Relaxed crystal structures

VPO3 (P-31c), relaxed in r2SCAN+U:
{"group": "P-31c", "cell": {"a": 4.906, "c": 10.914}, "sites": [["V", "2b", 0, 0, 0], ["V", "2c", "1/3", "2/3", 0.25], ["P", "4f", "2/3", "1/3", 0.1526], ["O", "12i", 0.3669, 0.0259, 0.1185]]}

VPO4 (I-4), relaxed in r2SCAN+U:
{"group": "I-4", "cell": {"a": 5.153, "c": 7.533}, "sites": [["V", "2a", 0, 0, 0], ["P", "2c", 0, 0.5, 0.25], ["O", "8g", 0.1195, 0.285, 0.1349]]}

VPO4 (P3121), relaxed in r2SCAN+U:
{"group": "P3_121", "cell": {"a": 5, "c": 11.49}, "sites": [["V", "3a", 0.4626, 0, "1/3"], ["P", "3b", 0.4616, 0, "5/6"], ["O", "6c", 0.4053, 0.3188, 0.3955], ["O", "6c", 0.4185, 0.2726, 0.8691]]}
